Relaxed crystal structures

Y4SiBi3 (I4/mmm), relaxed in r2SCAN:
{"group": "I4/mmm", "cell": {"a": 6.224, "c": 12.418}, "sites": [["Y", "4c", 0, 0.5, 0], ["Y", "4e", 0, 0, 0.236], ["Si", "2a", 0, 0, 0], ["Bi", "2b", 0, 0, 0.5], ["Bi", "4d", 0, 0.5, 0.25]]}

Y4SiAs2Br (I4/mmm), relaxed in r2SCAN:
{"group": "I4/mmm", "cell": {"a": 5.814, "c": 11.735}, "sites": [["Y", "4c", 0, 0.5, 0], ["Y", "4e", 0, 0, 0.2364], ["Si", "2a", 0, 0, 0], ["Br", "2b", 0, 0, 0.5], ["As", "4d", 0, 0.5, 0.25]]}

Y4SiSb2Br (I4/mmm), relaxed in r2SCAN:
{"group": "I4/mmm", "cell": {"a": 6.029, "c": 12.296}, "sites": [["Y", "4c", 0, 0.5, 0], ["Y", "4e", 0, 0, 0.2282], ["Si", "2a", 0, 0, 0], ["Br", "2b", 0, 0, 0.5], ["Sb", "4d", 0, 0.5, 0.25]]}

Y4SiSb2Br (Pmmm), relaxed in r2SCAN:
{"group": "Pmmm", "cell": {"a": 4.296, "b": 8.772, "c": 6.01}, "sites": [["Si", "1a", 0, 0, 0], ["Br", "1e", 0, 0.5, 0], ["Sb", "2p", 0.5, 0.2568, 0.5], ["Y", "1c", 0, 0, 0.5], ["Y", "1g", 0, 0.5, 0.5], ["Y", "2o", 0.5, 0.2105, 0]]}

Y4SiBi2Br (I4/mmm), relaxed in r2SCAN:
{"group": "I4/mmm", "cell": {"a": 6.09, "c": 12.52}, "sites": [["Y", "4c", 0, 0.5, 0], ["Y", "4e", 0, 0, 0.2233], ["Si", "2a", 0, 0, 0], ["Br", "2b", 0, 0, 0.5], ["Bi", "4d", 0, 0.5, 0.25]]}

Y4Sn3Si (Amm2), relaxed in r2SCAN:
{"group": "Amm2", "cell": {"a": 8.37, "b": 4.447, "c": 11.219}, "sites": [["Si", "2a", 0, 0, 0.42], ["Sn", "2b", 0.5, 0, 0.4069], ["Sn", "4c", 0.2448, 0, 0.5926], ["Y", "2a", 0, 0, 0.1532], ["Y", "2b", 0.5, 0, 0.135], ["Y", "4c", 0.2322, 0, 0.8709]]}

Y4Pb3Si (Amm2), relaxed in r2SCAN:
{"group": "Amm2", "cell": {"a": 8.619, "b": 4.435, "c": 11.415}, "sites": [["Si", "2a", 0, 0, 0.42], ["Pb", "2b", 0.5, 0, 0.4039], ["Pb", "4c", 0.2461, 0, 0.6045], ["Y", "2a", 0, 0, 0.1587], ["Y", "2b", 0.5, 0, 0.1352], ["Y", "4c", 0.2256, 0, 0.8799]]}

La2Y2Sn3Si (Amm2), relaxed in r2SCAN:
{"group": "Amm2", "cell": {"a": 8.57, "b": 4.617, "c": 11.546}, "sites": [["Si", "2a", 0, 0, 0.42], ["Sn", "2b", 0.5, 0, 0.402], ["Sn", "4c", 0.2433, 0, 0.5812], ["La", "2a", 0, 0, 0.1524], ["La", "2b", 0.5, 0, 0.1287], ["Y", "4c", 0.2296, 0, 0.8669]]}

Y4Ag3Si (P4/mmm), relaxed in r2SCAN:
{"group": "P4/mmm", "cell": {"a": 7.189, "c": 3.601}, "sites": [["Si", "1a", 0, 0, 0], ["Ag", "1c", 0.5, 0.5, 0], ["Ag", "2f", 0, 0.5, 0], ["Y", "4k", 0.245, 0.245, 0.5]]}

Y4Pb2SnSi (Amm2), relaxed in r2SCAN:
{"group": "Amm2", "cell": {"a": 8.527, "b": 4.444, "c": 11.353}, "sites": [["Si", "2a", 0, 0, 0.42], ["Sn", "2b", 0.5, 0, 0.4105], ["Pb", "4c", 0.2463, 0, 0.6035], ["Y", "2a", 0, 0, 0.1591], ["Y", "2b", 0.5, 0, 0.1408], ["Y", "4c", 0.2307, 0, 0.8798]]}
